Relaxed structures from a DFT study of Ag on Hf's site in HfZrO4 (Pc)

They can include metastable forms and reference structures, such as a clean host or a free molecule. Learned potentials proposed many of the starting structures, and made any amorphous part.

A periodic cell (AgHf23O96Zr24, charge -1), relaxed in HSE06:
144
Lattice="-5.2703 -10.0914 5.0721 -5.2277 5.0457 -10.1443 5.2845 -5.0457 -10.1443" pbc="T T T"
Zr -0.114 -1.192 -17.764
O -1.368 -4.849 -16.466
O -1.353 0.181 -16.48
O -0.665 -2.185 -15.918
Hf -2.403 -6.231 -15.203
Hf 0.194 -3.884 -15.181
Hf -2.407 -1.17 -15.21
O -3.802 -5.239 -13.946
O -1.184 -4.875 -13.921
O -3.783 -0.171 -13.937
O -1.165 0.19 -13.949
O -4.521 -7.97 -13.398
O -1.903 -7.25 -13.386
O -4.531 -2.871 -13.404
O -1.904 -2.171 -13.402
O 0.684 -2.904 -13.345
Zr -2.755 -8.971 -12.732
Zr -0.13 -6.25 -12.66
Zr -5.37 -6.248 -12.688
Zr -2.758 -3.866 -12.673
Zr 2.484 -3.859 -12.674
Zr -0.13 -1.182 -12.679
Zr -2.737 1.221 -12.671
O -3.986 -10.295 -11.442
O -1.336 -9.848 -11.422
O -4.009 -5.231 -11.407
O 1.218 -5.227 -11.39
O -1.399 -4.856 -11.391
O 3.807 -4.871 -11.394
O -4.003 -0.131 -11.396
O -1.371 0.196 -11.401
O -3.311 -7.919 -10.875
O -5.939 -7.244 -10.885
O -3.321 -2.833 -10.874
O -5.933 -2.174 -10.855
O -0.679 -7.206 -10.823
O 1.929 -2.859 -10.844
O -0.696 -2.168 -10.845
O -3.308 2.203 -10.823
Hf -2.393 -11.289 -10.184
Hf -5.035 -8.922 -10.151
Hf -5.049 -3.867 -10.15
Hf 0.201 -8.916 -10.142
Hf -2.434 -6.237 -10.141
Hf 2.808 -6.219 -10.136
Hf 0.188 -3.861 -10.138
Hf -2.437 -1.151 -10.131
Hf -5.058 1.192 -10.105
O -3.808 -10.289 -8.909
O -1.198 -9.89 -8.886
O -3.811 -5.219 -8.882
O 1.442 -5.22 -8.867
O -6.435 -4.886 -8.948
O -1.186 -4.856 -8.868
O 4.072 -4.865 -8.878
O -3.835 -0.207 -8.87
O -6.446 0.186 -8.864
O -1.203 0.219 -8.862
O -1.943 -12.241 -8.29
O -4.539 -7.913 -8.334
O 0.718 -7.91 -8.325
O -7.154 -7.205 -8.343
O -1.917 -7.21 -8.319
O 3.344 -7.225 -8.326
O -4.53 -2.878 -8.332
O 0.715 -2.867 -8.317
O -7.158 -2.173 -8.314
O -1.909 -2.159 -8.327
O -4.54 2.143 -8.276
Zr -0.146 -11.278 -7.635
Zr -2.78 -8.915 -7.625
Zr 2.484 -8.915 -7.592
Zr -5.414 -6.169 -7.608
Zr -0.139 -6.224 -7.601
Zr -8.011 -3.899 -7.558
Zr -2.755 -3.867 -7.604
Zr 2.494 -3.862 -7.602
Zr -5.398 -1.195 -7.591
Zr -0.143 -1.172 -7.598
Zr -2.789 1.16 -7.519
O -9.412 -5.078 -6.462
O -6.446 -4.663 -6.469
O -4.019 -10.28 -6.351
O 1.228 -10.279 -6.336
O -1.397 -9.894 -6.342
O -3.952 -5.266 -6.337
O 1.245 -5.239 -6.324
O -1.368 -4.849 -6.324
O -4.017 -0.195 -6.31
O -1.365 0.191 -6.297
O -0.703 -12.275 -5.805
O -3.357 -7.908 -5.783
O 1.925 -7.905 -5.778
O -5.988 -7.205 -5.758
O -0.708 -7.236 -5.793
O -8.563 -2.857 -5.753
O -3.325 -2.864 -5.794
O 1.933 -2.87 -5.788
O -0.697 -2.184 -5.784
O -5.915 -2.123 -5.725
O -3.328 2.115 -5.626
Hf 0.175 -13.972 -5.1
Hf -2.432 -11.267 -5.09
Hf -5.065 -8.933 -5.07
Hf 0.185 -8.923 -5.077
Hf -2.434 -6.22 -5.072
Hf -5.058 -3.891 -5.105
Hf 0.198 -3.87 -5.061
Hf -2.436 -1.178 -5.049
Ag -7.612 -6.365 -4.9
O -9.095 -5.309 -3.885
O -6.486 -4.968 -3.863
O -3.835 -10.276 -3.83
O -1.195 -9.921 -3.822
O -3.822 -5.23 -3.808
O -1.186 -4.871 -3.799
O -3.838 -0.211 -3.783
O -1.196 0.19 -3.786
O -1.921 -12.266 -3.271
O -4.563 -7.928 -3.263
O -1.919 -7.22 -3.256
O 0.71 -2.864 -3.253
O -1.944 -2.186 -3.264
O -4.592 -2.916 -3.229
O -7.169 -7.206 -2.664
Zr -2.774 -8.915 -2.547
Zr -5.385 -6.257 -2.467
Zr -0.144 -6.218 -2.519
Zr -2.787 -3.875 -2.529
Zr -0.154 -1.17 -2.516
O -4.014 -10.282 -1.284
O -1.391 -9.91 -1.299
O -4.007 -5.232 -1.245
O -1.405 -4.859 -1.249
O -3.316 -7.914 -0.74
O -3.353 -2.853 -0.725
O -0.719 -2.176 -0.698
O -5.846 -7.138 -0.497
Hf -2.445 -11.257 -0.025
Hf -5.047 -8.919 0.039
Hf -2.451 -6.227 0.02
O -3.819 -10.278 1.229
O -3.839 -5.214 1.269
O -4.539 -7.902 1.821

A periodic cell (AgHf23O96Zr24, charge -2, net moment 1 μB), relaxed in HSE06:
144
Lattice="-5.2703 -10.0914 5.0721 -5.2277 5.0457 -10.1443 5.2845 -5.0457 -10.1443" pbc="T T T"
Zr -0.117 -1.21 -17.725
O -1.505 -5.022 -16.6
O -1.372 0.232 -16.479
O -0.721 -2.104 -15.974
Hf -2.423 -6.213 -15.22
Hf -2.402 -1.176 -15.218
Ag 0.265 -3.731 -15.098
O -3.828 -5.242 -13.953
O -1.249 -4.863 -13.962
O -3.815 -0.181 -13.959
O -1.193 0.205 -13.955
O -4.527 -7.913 -13.4
O -1.89 -7.223 -13.398
O -4.52 -2.873 -13.409
O -1.902 -2.147 -13.372
O 0.743 -2.891 -12.87
Zr -2.749 -8.9 -12.67
Zr -5.368 -6.221 -12.662
Zr -0.125 -6.17 -12.726
Zr -2.742 -3.873 -12.709
Zr -2.758 1.176 -12.692
Zr 2.501 -3.873 -12.636
Zr -0.149 -1.176 -12.615
O -4.008 -10.253 -11.405
O -1.381 -9.901 -11.403
O 1.271 -5.279 -11.383
O -3.987 -5.22 -11.402
O 3.898 -4.864 -11.395
O -1.357 -4.838 -11.415
O -4.008 -0.185 -11.431
O -1.387 0.199 -11.392
O -3.318 -7.895 -10.85
O -0.688 -7.223 -10.866
O -5.937 -2.188 -10.883
O -3.316 2.191 -10.886
O -5.923 -7.212 -10.83
O -3.303 -2.859 -10.849
O -0.678 -2.124 -10.728
O 2.047 -2.946 -10.648
Hf 0.225 -3.855 -10.164
Hf -5.056 1.172 -10.163
Hf -2.431 -11.263 -10.146
Hf -5.066 -8.924 -10.139
Hf 0.198 -8.905 -10.146
Hf -2.409 -6.209 -10.148
Hf 2.83 -6.225 -10.138
Hf -5.041 -3.855 -10.127
Hf -2.44 -1.171 -10.121
O -3.832 -10.305 -8.867
O -1.192 -9.901 -8.873
O -3.802 -5.23 -8.873
O 1.437 -5.243 -8.869
O -6.423 -4.876 -8.875
O -1.175 -4.854 -8.891
O 4.076 -4.869 -8.872
O -3.832 -0.154 -8.925
O -6.435 0.186 -8.915
O -1.189 0.185 -8.865
O -7.156 -2.213 -8.382
O -4.529 2.191 -8.376
O -1.928 -12.273 -8.336
O -4.545 -7.936 -8.316
O 0.695 -7.922 -8.334
O -7.17 -7.215 -8.324
O -1.922 -7.218 -8.33
O 3.337 -7.229 -8.342
O -4.54 -2.873 -8.315
O 0.694 -2.891 -8.282
O -1.936 -2.153 -8.288
Zr -0.152 -11.277 -7.605
Zr -2.775 -8.918 -7.601
Zr 2.486 -8.925 -7.6
Zr -5.394 -6.233 -7.602
Zr -0.139 -6.221 -7.618
Zr -8.013 -3.86 -7.6
Zr -2.773 -3.853 -7.589
Zr 2.483 -3.863 -7.619
Zr -0.142 -1.179 -7.596
Zr -5.392 -1.145 -7.562
Zr -2.799 1.152 -7.584
O -3.843 -0.379 -6.446
O -4.012 -10.286 -6.3
O 1.17 -10.267 -6.33
O -1.414 -9.909 -6.328
O -9.279 -5.24 -6.329
O -4.023 -5.249 -6.331
O 1.239 -5.235 -6.338
O -6.651 -4.876 -6.328
O -1.385 -4.866 -6.346
O -1.333 0.226 -6.322
O -3.29 2.228 -5.855
O -0.694 -12.275 -5.78
O -3.333 -7.908 -5.785
O 1.917 -7.916 -5.779
O -5.952 -7.238 -5.784
O -0.711 -7.229 -5.797
O -8.59 -2.867 -5.799
O 1.933 -2.863 -5.776
O -5.95 -2.214 -5.775
O -0.7 -2.177 -5.784
O -3.29 -2.933 -5.72
Hf 0.192 -13.974 -5.066
Hf -5.073 -8.92 -5.052
Hf 0.171 -8.913 -5.074
Hf -7.696 -6.233 -5.057
Hf -2.443 -6.215 -5.077
Hf -5.062 -3.874 -5.054
Hf 0.189 -3.869 -5.083
Hf -2.449 -1.153 -5.087
Hf -2.431 -11.272 -5.035
O -3.826 -10.277 -3.786
O -1.201 -9.906 -3.797
O -9.062 -5.211 -3.807
O -3.824 -5.244 -3.796
O -6.445 -4.869 -3.797
O -1.201 -4.862 -3.824
O -3.809 -0.192 -3.776
O -1.186 0.172 -3.806
O -4.545 -7.923 -3.252
O -7.163 -7.232 -3.264
O -1.921 -7.226 -3.274
O 0.702 -2.871 -3.272
O -1.918 -12.236 -3.196
O -4.563 -2.872 -3.24
O -1.926 -2.173 -3.236
Zr -2.775 -8.91 -2.521
Zr -5.414 -6.235 -2.524
Zr -0.154 -6.224 -2.549
Zr -2.791 -3.853 -2.536
Zr -0.156 -1.183 -2.534
O -4.012 -10.286 -1.253
O -1.392 -9.895 -1.252
O -4.039 -5.229 -1.258
O -1.406 -4.867 -1.286
O -3.343 -7.902 -0.727
O -5.951 -7.208 -0.691
O -3.334 -2.882 -0.695
O -0.722 -2.187 -0.728
Hf -2.445 -11.266 0.004
Hf -5.078 -8.919 0.005
Hf -2.445 -6.216 0.002
O -3.824 -10.266 1.268
O -3.843 -5.242 1.269
O -4.573 -7.922 1.825

A periodic cell (AgHf23O96Zr24, charge -3), relaxed in HSE06:
144
Lattice="-5.2703 -10.0914 5.0721 -5.2277 5.0457 -10.1443 5.2845 -5.0457 -10.1443" pbc="T T T"
Zr -0.114 -1.188 -17.754
O -1.375 -4.855 -16.508
O -1.362 0.179 -16.468
O -0.686 -2.201 -15.923
Hf -2.406 -6.218 -15.239
Hf 0.206 -3.88 -15.209
Hf -2.412 -1.189 -15.194
O -3.776 -5.237 -13.972
O -1.181 -4.891 -14.006
O -3.796 -0.175 -13.947
O -1.191 0.164 -13.926
O -4.53 -7.893 -13.467
O -1.872 -7.253 -13.484
O -4.496 -2.859 -13.397
O 0.73 -2.875 -13.4
O -1.896 -2.189 -13.38
Zr -2.767 -8.882 -12.66
Zr -5.375 -6.225 -12.656
Zr -0.145 -6.225 -12.664
Zr 2.504 -3.869 -12.673
Zr -0.135 -1.194 -12.657
Zr -2.743 1.181 -12.672
Zr -2.733 -3.917 -12.611
O -4.159 -5.07 -11.51
O -1.172 -4.677 -11.512
O -4.02 -10.407 -11.407
O -1.39 -9.958 -11.423
O 1.329 -5.278 -11.403
O 3.907 -4.851 -11.408
O -4.003 -0.185 -11.407
O -1.382 0.199 -11.389
O -0.553 -7.363 -11.056
O -3.436 -8.076 -10.99
O 1.945 -2.859 -10.872
O -5.948 -2.177 -10.865
O -3.304 2.188 -10.853
O -5.967 -7.23 -10.849
O -3.289 -2.848 -10.826
O -0.646 -2.119 -10.786
Hf 0.202 -8.919 -10.16
Hf -5.046 1.174 -10.15
Hf -2.452 -11.264 -10.147
Hf -5.043 -8.935 -10.148
Ag -2.427 -6.343 -10.084
Hf 2.837 -6.223 -10.15
Hf -5.062 -3.873 -10.128
Hf 0.196 -3.902 -10.147
Hf -2.416 -1.182 -10.115
O -3.837 -10.293 -8.881
O -1.209 -9.875 -8.879
O 1.471 -5.215 -8.885
O 4.084 -4.864 -8.881
O -6.506 -4.836 -8.891
O -3.804 -0.151 -8.881
O -6.441 0.191 -8.895
O -1.184 0.194 -8.851
O -3.967 -5.152 -8.803
O -1.1 -4.74 -8.756
O 0.7 -7.899 -8.361
O -4.517 -2.8 -8.354
O -1.916 -12.254 -8.324
O -4.553 -7.939 -8.306
O -7.17 -7.212 -8.326
O 3.337 -7.219 -8.323
O 0.754 -2.842 -8.308
O -7.175 -2.164 -8.344
O -1.921 -2.147 -8.291
O -4.546 2.17 -8.323
O -1.917 -7.174 -7.825
Zr -0.155 -11.255 -7.608
Zr -2.793 -8.896 -7.557
Zr 2.468 -8.905 -7.621
Zr -5.38 -6.196 -7.637
Zr -0.165 -6.201 -7.579
Zr -8.03 -3.86 -7.62
Zr -2.763 -3.918 -7.647
Zr 2.487 -3.863 -7.604
Zr -5.394 -1.173 -7.616
Zr -0.148 -1.199 -7.597
Zr -2.766 1.185 -7.591
O -6.635 -4.854 -6.353
O -4.021 -10.278 -6.324
O 1.23 -10.271 -6.347
O -1.382 -9.896 -6.313
O -3.998 -5.256 -6.306
O -9.254 -5.236 -6.341
O 1.249 -5.226 -6.325
O -1.382 -4.818 -6.275
O -4.033 -0.192 -6.333
O -1.414 0.18 -6.316
O -0.707 -12.274 -5.803
O 1.938 -7.911 -5.809
O -5.943 -7.228 -5.772
O -8.59 -2.859 -5.823
O -3.317 -2.863 -5.814
O 1.918 -2.864 -5.782
O -5.953 -2.196 -5.828
O -0.687 -2.168 -5.751
O -3.322 2.153 -5.766
O -3.323 -7.965 -5.658
O -0.607 -7.157 -5.597
Hf 0.199 -13.959 -5.081
Hf -2.44 -11.268 -5.061
Hf -7.674 -6.21 -5.075
Hf -2.417 -6.24 -5.081
Hf -5.04 -3.866 -5.073
Hf 0.182 -3.88 -5.063
Hf -2.453 -1.192 -5.066
Hf -5.082 -8.919 -5.049
Hf 0.211 -8.91 -5.034
O -3.824 -10.282 -3.795
O -1.19 -9.905 -3.79
O -9.073 -5.22 -3.818
O -3.805 -5.247 -3.799
O -6.413 -4.891 -3.83
O -1.195 -4.853 -3.779
O -3.817 -0.169 -3.81
O -1.204 0.19 -3.798
O -1.925 -12.271 -3.27
O -7.194 -7.222 -3.259
O -4.485 -2.854 -3.324
O -4.587 -7.943 -3.211
O -1.946 -7.207 -3.205
O 0.709 -2.873 -3.243
O -1.907 -2.167 -3.248
Zr -2.794 -8.911 -2.525
Zr -5.412 -6.226 -2.534
Zr -0.148 -6.241 -2.541
Zr -2.774 -3.869 -2.537
Zr -0.147 -1.175 -2.535
O -4.065 -10.273 -1.252
O -1.481 -9.922 -1.255
O -4.029 -5.241 -1.27
O -1.389 -4.855 -1.26
O -3.355 -7.906 -0.695
O -5.985 -7.242 -0.71
O -3.265 -2.91 -0.686
O -0.685 -2.168 -0.707
Hf -2.476 -11.268 0.004
Hf -5.102 -8.916 0.003
Hf -2.448 -6.216 -0.009
O -3.867 -10.28 1.269
O -3.842 -5.245 1.267
O -4.582 -7.916 1.816

A periodic cell (AgHf23O96Zr24, charge -1), relaxed in DD-r2SCAN (20.5% exact exchange):
144
Lattice="-5.2573 -10.0683 5.0593 -5.2122 5.0342 -10.1186 5.2723 -5.0342 -10.1186" pbc="T T T"
Zr -0.108 -1.186 -17.723
O -1.351 -4.835 -16.427
O -1.337 0.184 -16.441
O -0.654 -2.176 -15.867
Hf -2.393 -6.214 -15.168
Hf -2.396 -1.165 -15.175
Hf 0.197 -3.878 -15.145
O -3.795 -5.234 -13.917
O -1.185 -4.857 -13.892
O -3.777 -0.179 -13.908
O -1.165 0.197 -13.92
O -4.514 -7.962 -13.356
O -4.523 -2.875 -13.362
O -1.903 -2.154 -13.36
O -1.902 -7.222 -13.344
O 0.677 -2.909 -13.301
Zr -2.742 -8.952 -12.703
Zr -5.351 -6.233 -12.659
Zr -0.124 -1.177 -12.651
Zr -0.125 -6.234 -12.631
Zr -2.746 -3.857 -12.645
Zr 2.483 -3.85 -12.647
Zr -2.724 1.216 -12.643
O -3.964 -10.274 -11.415
O -1.318 -9.816 -11.396
O -3.986 -5.222 -11.38
O 1.228 -5.218 -11.365
O 3.811 -4.856 -11.369
O -1.383 -4.84 -11.365
O -3.98 -0.134 -11.37
O -1.355 0.2 -11.375
O -3.295 -7.904 -10.836
O -5.917 -7.223 -10.847
O -0.669 -7.183 -10.783
O 1.931 -2.856 -10.807
O -3.305 -2.83 -10.836
O -5.91 -2.165 -10.817
O -0.686 -2.157 -10.805
O -3.292 2.193 -10.786
Hf -2.384 -11.262 -10.168
Hf -5.02 -8.904 -10.129
Hf 0.204 -8.896 -10.119
Hf -2.425 -6.219 -10.118
Hf 2.805 -6.201 -10.115
Hf -5.033 -3.86 -10.127
Hf 0.191 -3.854 -10.117
Hf -2.429 -1.145 -10.108
Hf -5.042 1.186 -10.083
O -3.803 -10.275 -8.893
O -1.2 -9.86 -8.872
O -3.806 -5.213 -8.865
O 1.433 -5.214 -8.851
O -6.424 -4.866 -8.927
O -1.188 -4.837 -8.852
O 4.056 -4.846 -8.862
O -3.829 -0.212 -8.854
O -6.432 0.193 -8.847
O -1.207 0.231 -8.845
O -1.943 -12.201 -8.262
O -4.533 -7.906 -8.304
O 0.711 -7.903 -8.294
O -7.14 -7.178 -8.315
O -1.917 -7.181 -8.29
O 3.33 -7.196 -8.297
O -4.522 -2.881 -8.304
O 0.708 -2.87 -8.288
O -7.144 -2.157 -8.284
O -1.909 -2.141 -8.297
O -4.531 2.131 -8.25
Zr -0.142 -11.252 -7.622
Zr -2.767 -8.897 -7.611
Zr 2.482 -8.896 -7.576
Zr -5.396 -6.155 -7.59
Zr -0.135 -6.208 -7.586
Zr -2.744 -3.858 -7.588
Zr 2.491 -3.854 -7.586
Zr -5.379 -1.19 -7.574
Zr -0.138 -1.166 -7.583
Zr -7.986 -3.893 -7.542
Zr -2.776 1.162 -7.505
O -9.372 -5.076 -6.441
O -6.423 -4.653 -6.449
O -3.996 -10.259 -6.338
O 1.236 -10.261 -6.323
O -1.382 -9.868 -6.33
O -3.933 -5.256 -6.323
O 1.253 -5.23 -6.311
O -1.354 -4.833 -6.311
O -3.993 -0.197 -6.298
O -1.349 0.198 -6.285
O -0.695 -12.243 -5.78
O -3.342 -7.893 -5.757
O 1.927 -7.892 -5.752
O -0.699 -7.215 -5.767
O -3.31 -2.86 -5.768
O 1.934 -2.867 -5.763
O -0.688 -2.173 -5.759
O -5.968 -7.184 -5.733
O -8.534 -2.857 -5.727
O -5.893 -2.116 -5.699
O -3.311 2.102 -5.595
Hf 0.178 -13.944 -5.091
Hf -2.423 -11.239 -5.081
Hf -5.05 -8.914 -5.061
Hf 0.187 -8.906 -5.068
Hf -2.425 -6.204 -5.062
Hf -5.042 -3.883 -5.091
Hf 0.2 -3.862 -5.052
Hf -2.427 -1.171 -5.04
Ag -7.592 -6.348 -4.889
O -9.076 -5.303 -3.88
O -6.471 -4.95 -3.858
O -3.832 -10.259 -3.826
O -1.197 -9.89 -3.818
O -3.815 -5.225 -3.804
O -1.188 -4.852 -3.795
O -3.834 -0.219 -3.78
O -1.198 0.197 -3.783
O -1.922 -12.226 -3.255
O -4.56 -7.92 -3.244
O -1.921 -7.192 -3.239
O -4.585 -2.921 -3.21
O 0.703 -2.869 -3.237
O -1.943 -2.169 -3.248
O -7.168 -7.162 -2.634
Zr -2.764 -8.896 -2.544
Zr -5.366 -6.237 -2.464
Zr -0.14 -6.202 -2.516
Zr -2.774 -3.866 -2.526
Zr -0.149 -1.166 -2.514
O -3.993 -10.261 -1.283
O -1.377 -9.882 -1.297
O -3.985 -5.224 -1.244
O -1.39 -4.843 -1.247
O -3.301 -7.9 -0.727
O -3.337 -2.85 -0.712
O -0.712 -2.167 -0.686
O -5.822 -7.115 -0.483
Hf -2.437 -11.229 -0.027
Hf -5.033 -8.899 0.036
Hf -2.442 -6.211 0.018
O -3.818 -10.263 1.221
O -3.835 -5.209 1.26
O -4.533 -7.897 1.826

A periodic cell (AgHf23O96Zr24, charge -2, net moment 1 μB), relaxed in DD-r2SCAN (20.5% exact exchange):
144
Lattice="-5.2573 -10.0683 5.0593 -5.2122 5.0342 -10.1186 5.2723 -5.0342 -10.1186" pbc="T T T"
Zr -0.112 -1.203 -17.684
O -1.488 -5.001 -16.554
O -1.357 0.238 -16.442
O -0.712 -2.093 -15.924
Hf -2.413 -6.194 -15.184
Hf -2.394 -1.169 -15.185
Ag 0.263 -3.724 -15.062
O -3.823 -5.235 -13.923
O -1.249 -4.844 -13.932
O -3.81 -0.187 -13.93
O -1.195 0.211 -13.926
O -4.521 -7.905 -13.357
O -1.892 -7.193 -13.356
O -4.515 -2.877 -13.366
O -1.902 -2.132 -13.333
O 0.722 -2.909 -12.815
Zr -0.121 -6.153 -12.698
Zr -2.732 -3.864 -12.68
Zr -2.747 1.173 -12.663
Zr -2.738 -8.88 -12.641
Zr -5.351 -6.204 -12.632
Zr 2.499 -3.868 -12.607
Zr -0.144 -1.175 -12.587
O -3.987 -10.232 -11.377
O -1.367 -9.874 -11.376
O 1.28 -5.273 -11.358
O -3.967 -5.21 -11.376
O -1.344 -4.823 -11.389
O 3.898 -4.848 -11.37
O -3.987 -0.188 -11.404
O -1.372 0.202 -11.368
O -3.304 -7.881 -10.811
O -5.902 -7.19 -10.791
O -0.681 -7.202 -10.827
O -3.289 -2.855 -10.81
O -5.917 -2.177 -10.845
O -3.302 2.182 -10.848
O -0.671 -2.11 -10.685
O 2.049 -2.944 -10.608
Hf -2.425 -11.236 -10.123
Hf -5.052 -8.905 -10.116
Hf 0.198 -8.886 -10.122
Hf -2.402 -6.191 -10.125
Hf 2.824 -6.209 -10.116
Hf -5.028 -3.847 -10.104
Hf 0.226 -3.846 -10.147
Hf -2.434 -1.163 -10.097
Hf -5.042 1.168 -10.14
O -1.197 -9.871 -8.856
O -3.799 -5.225 -8.856
O 1.425 -5.237 -8.855
O -6.413 -4.855 -8.857
O -1.18 -4.833 -8.875
O 4.059 -4.849 -8.856
O -3.831 -0.162 -8.905
O -6.427 0.197 -8.897
O -3.83 -10.291 -8.849
O -1.194 0.195 -8.849
O -7.143 -2.195 -8.353
O -1.933 -12.233 -8.304
O -4.54 -7.929 -8.286
O 0.687 -7.914 -8.304
O -7.158 -7.187 -8.295
O -1.923 -7.189 -8.301
O 3.321 -7.198 -8.312
O -4.535 -2.876 -8.285
O 0.684 -2.894 -8.254
O -1.939 -2.135 -8.258
O -4.524 2.176 -8.348
Zr -0.15 -11.249 -7.588
Zr -2.765 -8.899 -7.584
Zr 2.483 -8.904 -7.584
Zr -5.378 -6.216 -7.586
Zr -0.137 -6.203 -7.604
Zr -7.989 -3.851 -7.583
Zr 2.477 -3.854 -7.607
Zr -2.763 -3.844 -7.574
Zr -0.141 -1.174 -7.582
Zr -2.792 1.151 -7.565
Zr -5.376 -1.139 -7.546
O -3.83 -0.377 -6.428
O -3.991 -10.267 -6.288
O 1.177 -10.246 -6.316
O -1.401 -9.881 -6.314
O -9.244 -5.231 -6.315
O -4.003 -5.239 -6.318
O 1.246 -5.226 -6.326
O -6.624 -4.86 -6.314
O -1.372 -4.85 -6.333
O -1.323 0.229 -6.309
O -0.687 -12.241 -5.754
O -3.321 -7.894 -5.759
O 1.917 -7.901 -5.752
O -5.933 -7.217 -5.758
O -0.704 -7.207 -5.772
O -8.563 -2.862 -5.774
O 1.932 -2.86 -5.751
O -5.931 -2.203 -5.75
O -0.693 -2.167 -5.759
O -3.28 2.219 -5.828
O -3.276 -2.928 -5.695
Hf 0.193 -13.942 -5.056
Hf 0.172 -8.894 -5.064
Hf -2.437 -6.198 -5.067
Hf 0.189 -3.861 -5.074
Hf -2.442 -1.148 -5.076
Hf -2.424 -11.243 -5.025
Hf -5.059 -8.902 -5.043
Hf -7.676 -6.216 -5.046
Hf -5.049 -3.866 -5.045
O -3.823 -10.259 -3.783
O -1.205 -9.875 -3.793
O -9.046 -5.206 -3.801
O -3.822 -5.238 -3.792
O -6.435 -4.849 -3.793
O -1.206 -4.842 -3.819
O -3.804 -0.194 -3.776
O -1.189 0.18 -3.802
O -1.924 -7.197 -3.258
O 0.693 -2.875 -3.256
O -1.921 -12.195 -3.178
O -4.541 -7.915 -3.236
O -7.153 -7.203 -3.246
O -4.558 -2.875 -3.224
O -1.928 -2.155 -3.218
Zr -2.767 -8.89 -2.518
Zr -5.398 -6.218 -2.52
Zr -0.152 -6.207 -2.546
Zr -2.782 -3.845 -2.533
Zr -0.153 -1.178 -2.531
O -3.994 -10.265 -1.253
O -1.38 -9.867 -1.25
O -4.02 -5.22 -1.257
O -1.394 -4.851 -1.285
O -3.332 -7.887 -0.715
O -5.933 -7.187 -0.677
O -3.321 -2.881 -0.682
O -0.716 -2.177 -0.716
Hf -2.44 -11.237 0.001
Hf -5.066 -8.9 0.002
Hf -2.44 -6.198 -0.001
O -3.822 -10.249 1.259
O -3.841 -5.236 1.261
O -4.57 -7.914 1.829
